Relaxed crystal structures

Zn3As2 (Cmmm), relaxed in r2SCAN:
{"group": "Cmmm", "cell": {"a": 11.757, "b": 8.426, "c": 4.081}, "sites": [["Zn", "8p", 0.1244, 0.2011, 0], ["Zn", "4h", 0.3857, 0, 0.5], ["As", "4g", 0.2723, 0, 0], ["As", "4j", 0, 0.2396, 0.5]]}

Zn3As2 (C2/c), relaxed in r2SCAN:
{"group": "C2/c", "cell": {"a": 13.018, "b": 5.902, "c": 11.693, "beta": 115.97}, "sites": [["Zn", "8f", 0.1319, 0.7621, 0.1939], ["Zn", "8f", 0.131, 0.7407, 0.461], ["Zn", "8f", 0.1091, 0.2452, 0.4138], ["As", "4a", 0, 0, 0], ["As", "4e", 0, 0.5304, 0.25], ["As", "8f", 0.2467, 0.0183, 0.3729]]}

Zn3As2 (P-1), relaxed in r2SCAN:
{"group": "P-1", "cell": {"a": 7.205, "b": 8.333, "c": 11.054, "alpha": 78.56, "beta": 83.39, "gamma": 107.44}, "sites": [["Zn", "2i", 0.395, 0.0325, 0.3951], ["Zn", "2i", 0.8634, 0.0088, 0.2866], ["Zn", "2i", 0.3777, 0.9261, 0.1415], ["Zn", "2i", 0.8455, 0.8559, 0.9848], ["Zn", "2i", 0.9017, 0.725, 0.6004], ["Zn", "2i", 0.3937, 0.6278, 0.4487], ["Zn", "2i", 0.8715, 0.535, 0.2947], ["Zn", "2i", 0.3974, 0.4465, 0.1503], ["Zn", "2i", 0.8443, 0.3622, 0.9721], ["As", "2i", 0.2438, 0.445, 0.9104], ["As", "2i", 0.7613, 0.3825, 0.7428], ["As", "2i", 0.2483, 0.2888, 0.5826], ["As", "2i", 0.733, 0.2015, 0.4142], ["As", "2i", 0.2332, 0.1333, 0.2354], ["As", "2i", 0.7411, 0.0584, 0.0845]]}

Be3As2 (P-1), relaxed in r2SCAN:
{"group": "P-1", "cell": {"a": 6.475, "b": 7.444, "c": 9.987, "alpha": 79.28, "beta": 83.52, "gamma": 106.79}, "sites": [["Be", "2i", 0.3749, 0.1001, 0.4433], ["Be", "2i", 0.8715, 0.0203, 0.2846], ["Be", "2i", 0.3727, 0.9321, 0.1335], ["Be", "2i", 0.8676, 0.8467, 0.968], ["Be", "2i", 0.8802, 0.6953, 0.618], ["Be", "2i", 0.3763, 0.6119, 0.4531], ["Be", "2i", 0.8687, 0.5212, 0.2919], ["Be", "2i", 0.3697, 0.4352, 0.1294], ["Be", "2i", 0.868, 0.354, 0.9668], ["As", "2i", 0.2538, 0.4597, 0.9134], ["As", "2i", 0.7619, 0.3804, 0.7482], ["As", "2i", 0.2568, 0.2887, 0.5813], ["As", "2i", 0.7448, 0.2025, 0.417], ["As", "2i", 0.2404, 0.1234, 0.2459], ["As", "2i", 0.7439, 0.041, 0.0794]]}

BeZn8As6 (P-1), relaxed in r2SCAN:
{"group": "P-1", "cell": {"a": 7.138, "b": 8.179, "c": 10.954, "alpha": 78.71, "beta": 83.42, "gamma": 107.29}, "sites": [["Zn", "2i", 0.3803, 0.0266, 0.3996], ["Zn", "2i", 0.8665, 0.0114, 0.2787], ["Zn", "2i", 0.3927, 0.9248, 0.142], ["Be", "2i", 0.8698, 0.87, 0.9685], ["Zn", "2i", 0.8995, 0.7254, 0.6069], ["Zn", "2i", 0.3908, 0.6248, 0.4543], ["Zn", "2i", 0.8724, 0.5435, 0.2898], ["Zn", "2i", 0.4063, 0.4538, 0.1439], ["Zn", "2i", 0.8443, 0.3673, 0.9749], ["As", "2i", 0.2348, 0.4143, 0.9211], ["As", "2i", 0.7595, 0.3832, 0.7398], ["As", "2i", 0.2472, 0.2824, 0.5798], ["As", "2i", 0.7315, 0.2023, 0.4037], ["As", "2i", 0.2427, 0.1358, 0.2244], ["As", "2i", 0.76, 0.0522, 0.07]]}

Be2Zn7As6 (P-1), relaxed in r2SCAN:
{"group": "P-1", "cell": {"a": 7.055, "b": 8.076, "c": 10.813, "alpha": 79.44, "beta": 83.41, "gamma": 107.29}, "sites": [["Zn", "2i", 0.3864, 0.075, 0.4181], ["Zn", "2i", 0.8651, 0.0117, 0.2807], ["Zn", "2i", 0.3876, 0.9212, 0.1518], ["Be", "2i", 0.8692, 0.865, 0.9667], ["Be", "2i", 0.8901, 0.7117, 0.6216], ["Zn", "2i", 0.3932, 0.622, 0.4524], ["Zn", "2i", 0.8637, 0.5395, 0.3009], ["Zn", "2i", 0.3994, 0.4499, 0.133], ["Zn", "2i", 0.8426, 0.3622, 0.9815], ["As", "2i", 0.2355, 0.4148, 0.9133], ["As", "2i", 0.7677, 0.3944, 0.7383], ["As", "2i", 0.2398, 0.2741, 0.5609], ["As", "2i", 0.7583, 0.2056, 0.4148], ["As", "2i", 0.2397, 0.136, 0.2308], ["As", "2i", 0.755, 0.0451, 0.0709]]}

Zn4GeAs4 (P1), relaxed in r2SCAN:
{"group": "P1", "cell": {"a": 7.038, "b": 8.127, "c": 10.851, "alpha": 79.16, "beta": 83.67, "gamma": 106.74}, "sites": [["Ge", "1a", 0.375, 0.2708, 0.7917], ["Ge", "1a", 0.8724, 0.1893, 0.6356], ["Ge", "1a", 0.3817, 0.7818, 0.7866], ["Zn", "1a", 0.6369, 0.7362, 0.2164], ["Zn", "1a", 0.1236, 0.8283, 0.3344], ["Zn", "1a", 0.6248, 0.2337, 0.1938], ["Zn", "1a", 0.3791, 0.1039, 0.4755], ["Zn", "1a", 0.8703, 0.0349, 0.3095], ["Zn", "1a", 0.397, 0.944, 0.1194], ["Zn", "1a", 0.8904, 0.8666, 0.9481], ["Zn", "1a", 0.8814, 0.691, 0.6344], ["Zn", "1a", 0.3622, 0.6001, 0.4752], ["Zn", "1a", 0.8734, 0.5131, 0.3053], ["Zn", "1a", 0.3941, 0.4532, 0.1088], ["Zn", "1a", 0.8891, 0.3623, 0.9452], ["As", "1a", 0.2587, 0.4674, 0.9129], ["As", "1a", 0.7455, 0.38, 0.7515], ["As", "1a", 0.2456, 0.29, 0.5913], ["As", "1a", 0.7511, 0.2144, 0.4338], ["As", "1a", 0.2622, 0.1465, 0.2602], ["As", "1a", 0.7834, 0.0534, 0.0875], ["As", "1a", 0.7738, 0.5503, 0.0849], ["As", "1a", 0.2621, 0.6169, 0.2566], ["As", "1a", 0.7599, 0.7158, 0.4255], ["As", "1a", 0.2495, 0.7945, 0.5893], ["As", "1a", 0.7509, 0.8774, 0.753], ["As", "1a", 0.257, 0.9609, 0.9213]]}

Zn3As2 (Cmcm), relaxed in r2SCANh:
{"group": "Cmcm", "cell": {"a": 4.095, "b": 15.15, "c": 6.45}, "sites": [["Zn", "4c", 0, 0.0155, 0.25], ["Zn", "8f", 0, 0.3185, 0.5035], ["As", "4c", 0, 0.1799, 0.25], ["As", "4c", 0, 0.4344, 0.25]]}

Be2ZnAs2 (P-421m), relaxed in r2SCANh:
{"group": "P-42_1m", "cell": {"a": 6.308, "c": 3.946}, "sites": [["Zn", "2a", 0, 0, 0], ["Be", "4e", 0.1382, 0.6382, 0.2415], ["As", "4e", 0.2784, 0.7784, 0.718]]}

Zn3As2 (P-421m), relaxed in r2SCAN:
{"group": "P-42_1m", "cell": {"a": 6.674, "c": 4.348}, "sites": [["Zn", "2a", 0, 0, 0], ["Zn", "4e", 0.1397, 0.6397, 0.2641], ["As", "4e", 0.2688, 0.7688, 0.7474]]}

Be2Zn7As6 (P21), relaxed in r2SCAN:
{"group": "P2_1", "cell": {"a": 7.799, "b": 6.54, "c": 10.687, "beta": 84.92}, "sites": [["Be", "2a", 0.8415, 0.633, 0.0437], ["Be", "2a", 0.6548, 0.3629, 0.9544], ["Zn", "2a", 0.8258, -0.0081, 0.9236], ["Zn", "2a", 0.5114, -0.0018, 0.2413], ["Zn", "2a", 0.1638, -0.0005, 0.5858], ["Zn", "2a", 0.5131, 0.6398, 0.3766], ["Zn", "2a", 0.3295, 0.3543, 0.279], ["Zn", "2a", 0.1671, 0.6406, 0.7247], ["Zn", "2a", 0.9825, 0.3571, 0.6292], ["As", "2a", 0.8991, 0.2835, 0.0675], ["As", "2a", 0.5879, 0.7131, 0.9438], ["As", "2a", 0.5701, 0.2644, 0.4124], ["As", "2a", 0.2692, 0.7328, 0.247], ["As", "2a", 0.2232, 0.2609, 0.7617], ["As", "2a", 0.922, 0.7315, 0.594]]}

Zn3As2 (Pnn2), relaxed in r2SCANh:
{"group": "Pnn2", "cell": {"a": 20.123, "b": 6.697, "c": 4.319}, "sites": [["Zn", "2a", 0, 0, 0], ["Zn", "4c", 0.1629, 0.5023, -0.0038], ["Zn", "4c", 0.0465, 0.6412, 0.2715], ["Zn", "4c", 0.1218, 0.1423, 0.7291], ["Zn", "4c", 0.2158, 0.8643, 0.7768], ["As", "4c", 0.0905, 0.7749, 0.7535], ["As", "4c", 0.0762, 0.2697, 0.2489], ["As", "4c", 0.2436, 0.2331, 0.7733]]}

BeZn8As6 (P21), relaxed in r2SCAN:
{"group": "P2_1", "cell": {"a": 7.895, "b": 6.614, "c": 10.799, "beta": 85.21}, "sites": [["Be", "2a", 0.8465, 0.633, 0.0447], ["Zn", "2a", 0.654, 0.3572, 0.9601], ["Zn", "2a", 0.8322, 0.0082, 0.9155], ["Zn", "2a", 0.5037, 0.9925, 0.245], ["Zn", "2a", 0.1625, 0.9919, 0.5876], ["Zn", "2a", 0.5152, 0.6285, 0.3803], ["Zn", "2a", 0.3231, 0.348, 0.2888], ["Zn", "2a", 0.1696, 0.6298, 0.7251], ["Zn", "2a", 0.9886, 0.3505, 0.627], ["As", "2a", 0.9129, 0.2812, 0.0737], ["As", "2a", 0.6074, 0.7277, 0.9333], ["As", "2a", 0.5715, 0.2561, 0.4118], ["As", "2a", 0.2666, 0.7254, 0.2602], ["As", "2a", 0.2284, 0.2558, 0.7611], ["As", "2a", 0.9274, 0.7225, 0.5918]]}

BeZn8As6 (P21), relaxed in r2SCANh:
{"group": "P2_1", "cell": {"a": 7.906, "b": 6.625, "c": 10.775, "beta": 85.04}, "sites": [["Be", "2a", 0.8456, 0.633, 0.0454], ["Zn", "2a", 0.653, 0.356, 0.9613], ["Zn", "2a", 0.8324, 0.0069, 0.9155], ["Zn", "2a", 0.5038, 0.9914, 0.2446], ["Zn", "2a", 0.1627, 0.9905, 0.5873], ["Zn", "2a", 0.5137, 0.6279, 0.3814], ["Zn", "2a", 0.3217, 0.3468, 0.2897], ["Zn", "2a", 0.1683, 0.629, 0.7261], ["Zn", "2a", 0.9874, 0.349, 0.6279], ["As", "2a", 0.9135, 0.2815, 0.0726], ["As", "2a", 0.608, 0.7251, 0.9324], ["As", "2a", 0.5722, 0.2562, 0.4104], ["As", "2a", 0.2675, 0.7231, 0.2593], ["As", "2a", 0.2293, 0.2557, 0.7601], ["As", "2a", 0.9284, 0.7199, 0.591]]}

BeZn8As6 (Cmm2), relaxed in r2SCAN:
{"group": "Cmm2", "cell": {"a": 27.921, "b": 9.403, "c": 4.287}, "sites": [["Be", "4d", 0.0433, 0, 0.26], ["Zn", "4d", 0.2865, 0, 0.2591], ["Zn", "4d", 0.3809, 0, 0.2688], ["Zn", "4e", 0, 0.3541, 0.7533], ["Zn", "8f", 0.1629, 0.1378, 0.7371], ["Zn", "8f", 0.0814, 0.2443, 0.0107], ["Zn", "4c", 0.25, 0.25, 0.9923], ["As", "4e", 0, 0.212, 0.2787], ["As", "8f", 0.3343, 0.2312, 0.2538], ["As", "4d", 0.0836, 0, 0.7352], ["As", "4d", 0.242, 0, 0.7431], ["As", "4d", 0.4244, 0, 0.7569]]}

BeZn8As6 (Pmma), relaxed in r2SCAN:
{"group": "Pmma", "cell": {"a": 8.167, "b": 8.38, "c": 17.348}, "sites": [["Be", "4j", 0.5011, 0.5, 0.0768], ["Zn", "4k", 0.25, 0.2154, 0.0796], ["Zn", "4k", 0.75, 0.2191, 0.0802], ["Zn", "4i", 0.501, 0, 0.24], ["Zn", "4k", 0.25, 0.3059, 0.2531], ["Zn", "4k", 0.75, 0.3013, 0.2523], ["Zn", "4k", 0.75, 0.2488, 0.4282], ["Zn", "4i", 0.4723, 0, 0.4046], ["Zn", "4j", 0.4701, 0.5, 0.4083], ["As", "4g", 0, 0.2702, 0], ["As", "2e", 0.25, 0, 0.1704], ["As", "2e", 0.75, 0, 0.169], ["As", "2f", 0.25, 0.5, 0.1467], ["As", "2f", 0.75, 0.5, 0.1471], ["As", "8l", 0.5004, 0.255, 0.3295], ["As", "2e", 0.25, 0, 0.5005], ["As", "2f", 0.25, 0.5, 0.503]]}

BeZn8As6 (Cmm2), relaxed in r2SCAN:
{"group": "Cmm2", "cell": {"a": 9.293, "b": 9.404, "c": 12.84}, "sites": [["Be", "4d", 0.1341, 0, 0], ["Zn", "4d", 0.1413, 0, 0.3301], ["Zn", "4d", 0.1412, 0, 0.6755], ["Zn", "4e", 0, 0.3605, 0.1574], ["Zn", "4e", 0, 0.3607, 0.4958], ["Zn", "4e", 0, 0.3584, 0.8362], ["Zn", "4c", 0.25, 0.25, 0.2427], ["Zn", "4c", 0.25, 0.25, 0.5837], ["Zn", "4c", 0.25, 0.25, 0.9239], ["As", "4e", 0, 0.2104, 1.0045], ["As", "4e", 0, 0.2324, 0.3323], ["As", "4e", 0, 0.2323, 0.6716], ["As", "4d", 0.2637, 0, 0.1511], ["As", "4d", 0.266, 0, 0.4972], ["As", "4d", 0.2659, 0, 0.8425]]}
